Relaxed crystal structures

K6Au3S2 (Immm), relaxed in r2SCAN:
{"group": "Immm", "cell": {"a": 4.943, "b": 5.436, "c": 25.426}, "sites": [["Au", "2a", 0, 0, 0], ["Au", "4h", 0, 0.2452, 0.5], ["K", "4j", 0.5, 0, 0.4173], ["K", "4j", 0.5, 0, 0.1149], ["K", "4j", 0.5, 0, 0.253], ["S", "4i", 0, 0, 0.3249]]}

K3Ag2Au2Se2 (P-3m1), relaxed in r2SCAN:
{"group": "P-3m1", "cell": {"a": 4.587, "c": 13.629}, "sites": [["K", "1b", 0, 0, 0.5], ["K", "2c", 0, 0, 0.1664], ["Au", "2d", "1/3", "2/3", 0.0008], ["Ag", "2d", "1/3", "2/3", 0.3324], ["Se", "2d", "1/3", "2/3", 0.6664]]}

KAu2 (P6/mmm), relaxed in r2SCAN:
{"group": "P6/mmm", "cell": {"a": 4.653, "c": 4.46}, "sites": [["K", "1a", 0, 0, 0], ["Au", "2d", "1/3", "2/3", 0.5]]}

K2LaAu2Se2 (R-3m), relaxed in r2SCAN:
{"group": "R-3m", "cell": {"a": 4.562, "c": 36.026}, "sites": [["La", "3a", 0, 0, 0], ["Se", "6c", 0, 0, 0.2899], ["K", "6c", 0, 0, 0.4366], ["Au", "6c", 0, 0, 0.1667]]}

K3Au2(CN)2 (C2/m), relaxed in r2SCAN:
{"group": "C2/m", "cell": {"a": 8.357, "b": 4.422, "c": 12.219, "beta": 96.93}, "sites": [["K", "2d", 0, 0.5, 0.5], ["K", "4i", 0.0338, 0, 0.1891], ["Au", "4i", 0.3404, 0, 0.0003], ["C", "4i", 0.72, 0, 0.3199], ["N", "4i", 0.8425, 0, 0.3773]]}

Cs2K4Au3S2 (Immm), relaxed in LDA:
{"group": "Immm", "cell": {"a": 5.018, "b": 5.263, "c": 25.524}, "sites": [["Au", "2a", 0, 0, 0], ["Au", "4h", 0, 0.2482, 0.5], ["Cs", "4j", 0.5, 0, 0.4132], ["K", "4j", 0.5, 0, 0.1161], ["K", "4j", 0.5, 0, 0.2531], ["S", "4i", 0, 0, 0.3201]]}

K2Au3Tl (Pmma), relaxed in LDA:
{"group": "Pmma", "cell": {"a": 5.456, "b": 6.371, "c": 9.007}, "sites": [["Au", "2a", 0, 0, 0], ["Au", "4k", 0.25, 0.2172, 0.2141], ["Tl", "2f", 0.25, 0.5, 0.4352], ["K", "2e", 0.25, 0, 0.6373], ["K", "2f", 0.25, 0.5, 0.871]]}

K2Au3Pb (Pmma), relaxed in LDA:
{"group": "Pmma", "cell": {"a": 5.583, "b": 6.48, "c": 8.864}, "sites": [["Au", "2a", 0, 0, 0], ["Au", "4k", 0.25, 0.2125, 0.2134], ["Pb", "2f", 0.25, 0.5, 0.4298], ["K", "2e", 0.25, 0, 0.6395], ["K", "2f", 0.25, 0.5, 0.8738]]}

KAu2 (P63/mmc), relaxed in LDA:
{"group": "P6_3/mmc", "cell": {"a": 5.549, "c": 9.52}, "sites": [["K", "4f", "1/3", "2/3", 0.0611], ["Au", "2a", 0, 0, 0], ["Au", "6h", 0.8328, 0.6656, 0.25]]}

K2Au3In (Pmma), relaxed in r2SCAN:
{"group": "Pmma", "cell": {"a": 5.51, "b": 6.661, "c": 9.022}, "sites": [["Au", "2a", 0, 0, 0], ["Au", "4k", 0.25, 0.2129, 0.2203], ["In", "2f", 0.25, 0.5, 0.4274], ["K", "2e", 0.25, 0, 0.6315], ["K", "2f", 0.25, 0.5, 0.8675]]}
